Relaxed surfaces of ScFe6Ge6 (P6/mmm)

Miller indices refer to the conventional cell with roughly a = 5.1 Å, c = 8.1 Å. A slab's termination, or an adsorbate's site, needn't be the most stable one. Unless it was free, the lattice is the bulk crystal's, which may come from another functional.

A (0001) slab (24 Fe, 24 Ge and 4 Sc atoms), relaxed in r2SCAN:
52
Lattice="5.0646 0 0 0 8.7721 0 0 0 31.1021" pbc="T T F"
Ge 0 5.902 7.352
Ge 2.532 7.256 7.352
Ge 0 0.062 8.701
Ge 2.532 4.324 8.701
Fe 2.532 0.002 9.426
Fe 0 4.384 9.426
Fe 1.266 2.193 9.483
Fe 3.798 2.193 9.483
Fe 1.266 6.579 9.481
Fe 3.798 6.579 9.481
Sc 0 0.012 11.511
Ge 2.532 1.428 11.48
Ge 0 2.958 11.48
Sc 2.532 4.374 11.511
Ge 0 5.862 11.496
Ge 2.532 7.296 11.496
Fe 1.266 2.193 13.5
Fe 3.798 2.193 13.5
Fe 0 4.389 13.513
Fe 1.266 6.579 13.525
Fe 3.798 6.579 13.525
Fe 2.532 8.77 13.513
Ge 0 -0.001 14.268
Ge 2.532 4.387 14.268
Ge 2.532 1.462 15.546
Ge 0 2.924 15.546
Ge 0 5.848 15.557
Ge 2.532 7.31 15.557
Ge 0 0.001 16.834
Ge 2.532 4.386 16.834
Fe 2.532 0.003 17.589
Fe 1.266 2.193 17.577
Fe 3.798 2.193 17.577
Fe 0 4.383 17.589
Fe 1.266 6.579 17.602
Fe 3.798 6.579 17.602
Ge 2.532 1.476 19.606
Ge 0 2.91 19.606
Sc 2.532 4.398 19.591
Ge 0 5.814 19.622
Ge 2.532 7.344 19.622
Sc 0 8.76 19.591
Fe 1.266 2.193 21.621
Fe 3.798 2.193 21.621
Fe 1.266 6.579 21.619
Fe 3.798 6.579 21.619
Fe 0 4.388 21.677
Fe 2.532 8.77 21.677
Ge 2.532 4.448 22.4
Ge 0 8.71 22.4
Ge 2.532 1.518 23.75
Ge 0 2.868 23.75

A (0001) slab (12 Fe, 12 Ge and 2 Sc atoms, net moment 0.7 μB), relaxed in r2SCAN with the first 10 atoms held:
26
Lattice="5.0646 0 0 -2.5323 4.386 0 0 0 29.8169" pbc="T T F"
Fe 2.532 0 13.518
Fe -1.266 2.193 13.518
Fe 1.266 2.193 13.518
Ge 0 0 14.266
Ge 2.532 1.462 15.551
Ge 0 2.924 15.551
Ge 0 0 16.836
Fe 2.532 0 17.584
Fe -1.266 2.193 17.584
Fe 1.266 2.193 17.584
Ge 2.532 1.462 7.291
Ge 0 2.924 7.291
Ge 0 0 8.787
Fe 2.532 0 9.445
Fe -1.266 2.193 9.445
Fe 1.266 2.193 9.445
Ge 2.532 1.462 11.487
Ge 0 2.924 11.487
Sc 0 0 11.563
Sc 0 0 19.577
Ge 2.532 1.462 19.605
Ge 0 2.924 19.605
Fe 2.532 0 21.628
Fe -1.266 2.193 21.628
Fe 1.266 2.193 21.628
Ge 0 0 22.372

A (10-10) slab (18 Fe, 18 Ge and 3 Sc atoms), relaxed in r2SCAN with the first 13 atoms held:
39
Lattice="5.0646 0 0 0 8.1011 0 0 0 26.5961" pbc="T T F"
Ge 0 0 11.836
Ge 0 4.051 11.836
Fe 1.266 2.018 12.567
Fe 3.798 2.018 12.567
Fe 1.266 6.083 12.567
Fe 3.798 6.083 12.567
Ge 2.532 0 13.298
Ge 2.532 4.051 13.298
Sc 0 0 14.76
Fe 2.532 2.018 14.76
Ge 0 2.765 14.76
Ge 0 5.336 14.76
Fe 2.532 6.083 14.76
Ge 2.532 4.048 7.525
Ge 2.532 8.098 7.486
Fe 1.328 2.012 8.263
Fe 3.737 2.012 8.263
Fe 1.328 6.084 8.264
Fe 3.737 6.084 8.264
Ge 0 4.048 8.439
Ge 0 8.099 8.639
Fe 0 2.021 10.367
Ge 2.532 2.794 10.418
Ge 2.532 5.305 10.419
Fe 0 6.078 10.367
Sc 2.532 8.1 10.39
Ge 2.532 0 16.195
Ge 2.532 4.051 16.317
Fe 1.27 2.003 16.934
Fe 3.795 2.003 16.934
Fe 1.27 6.098 16.934
Fe 3.795 6.098 16.934
Ge 0 4.051 17.711
Ge 0 0 17.822
Sc 2.532 0 19.039
Fe 0 2.076 19.039
Fe 0 6.025 19.039
Ge 2.532 2.746 19.229
Ge 2.532 5.355 19.229

A (10-11) slab (18 Fe, 18 Ge and 3 Sc atoms), relaxed in r2SCAN:
39
Lattice="5.0646 0 0 2.5323 9.2122 0 0 0 25.2472" pbc="T T F"
Ge 5.065 4.603 7.463
Ge 2.532 7.74 7.453
Fe 2.532 5.272 7.783
Fe 1.31 0.564 7.895
Fe 3.755 0.565 7.895
Ge 2.533 2.836 7.9
Sc 5.065 7.132 8.677
Ge 5.065 2.282 9.131
Fe 1.28 4.302 9.737
Fe 3.784 4.302 9.738
Fe 2.532 8.915 9.783
Ge 2.533 6.444 10.016
Ge 2.533 0.297 10.143
Ge 2.532 2.588 11.242
Ge 5.065 5.734 11.317
Fe 5.064 3.264 11.638
Fe 3.798 7.834 11.691
Fe 6.331 7.834 11.691
Ge 5.065 0.789 11.967
Sc 2.532 5.036 12.623
Ge 2.532 0.07 13.282
Fe 1.266 2.238 13.557
Fe 3.798 2.238 13.556
Fe 5.065 6.808 13.609
Ge 5.065 4.338 13.93
Ge 2.533 7.483 14.005
Ge 5.064 0.562 15.105
Ge 2.532 3.629 15.23
Fe 2.532 1.158 15.466
Fe 3.784 5.769 15.51
Fe 6.345 5.77 15.51
Ge 5.064 7.79 16.114
Sc 5.064 2.94 16.568
Ge 2.532 7.234 17.349
Fe 1.224 0.293 17.353
Fe 3.841 0.292 17.353
Fe 2.532 4.798 17.463
Ge 2.532 2.331 17.794
Ge 5.064 5.469 17.784

A (20-21) slab (30 Fe, 30 Ge and 5 Sc atoms, net moment 0.6 μB), relaxed in r2SCAN with the first 26 atoms held:
65
Lattice="5.0646 0 0 2.5323 16.7853 0 0 0 25.1313" pbc="T T F"
Ge 2.532 7.438 10.978
Ge 5.065 12.97 10.961
Fe 1.266 5.299 11.156
Fe 3.798 5.299 11.156
Fe 2.532 13.692 11.156
Ge 5.065 3.146 11.331
Sc 5.065 15.639 11.684
Ge 2.532 11.347 12.036
Fe 5.065 0.801 12.211
Fe 3.798 9.194 12.211
Fe 6.331 9.194 12.211
Ge 2.532 1.523 12.406
Ge 5.065 7.056 12.389
Ge 2.532 4.004 13.078
Ge 2.532 15.257 13.095
Fe 5.065 4.726 13.273
Fe 3.798 13.119 13.273
Fe 6.331 13.119 13.273
Ge 5.065 10.965 13.448
Sc 2.532 6.674 13.8
Ge 5.065 2.382 14.153
Fe 1.266 0.228 14.328
Fe 3.798 0.228 14.328
Fe 5.065 8.621 14.328
Ge 2.532 9.343 14.523
Ge 5.065 14.875 14.506
Sc 5.065 0.019 7.68
Ge 5.065 12.441 7.833
Fe 2.532 1.885 8.114
Ge 5.065 2.643 8.126
Ge 2.532 8.159 8.105
Fe 3.83 10.233 8.095
Fe 6.299 10.233 8.095
Ge 5.065 16.322 8.588
Ge 5.065 5.093 8.845
Ge 2.532 12.208 8.909
Fe 2.532 5.923 9.055
Fe 3.818 14.276 9.082
Fe 6.311 14.276 9.082
Sc 5.065 7.786 9.474
Ge 2.532 3.572 9.812
Fe 1.272 1.337 10.123
Fe 3.792 1.337 10.123
Fe 2.532 9.807 10.127
Ge 5.065 10.491 10.343
Ge 2.532 15.991 10.306
Ge 2.532 11.834 15.135
Fe 1.283 4.174 15.33
Fe 3.781 4.174 15.33
Ge 5.065 6.265 15.437
Fe 5.065 12.514 15.363
Ge 2.532 1.956 15.65
Sc 2.532 14.557 16.012
Fe 1.315 8.109 16.381
Fe 3.749 8.109 16.381
Fe 5.065 16.402 16.433
Ge 5.065 0.483 16.641
Ge 5.065 10.147 16.587
Ge 2.532 5.968 16.721
Ge 5.065 3.018 17.322
Fe 2.532 3.645 17.358
Fe 3.766 12.12 17.388
Fe 6.364 12.12 17.388
Ge 5.065 14.186 17.387
Ge 2.532 9.935 17.635
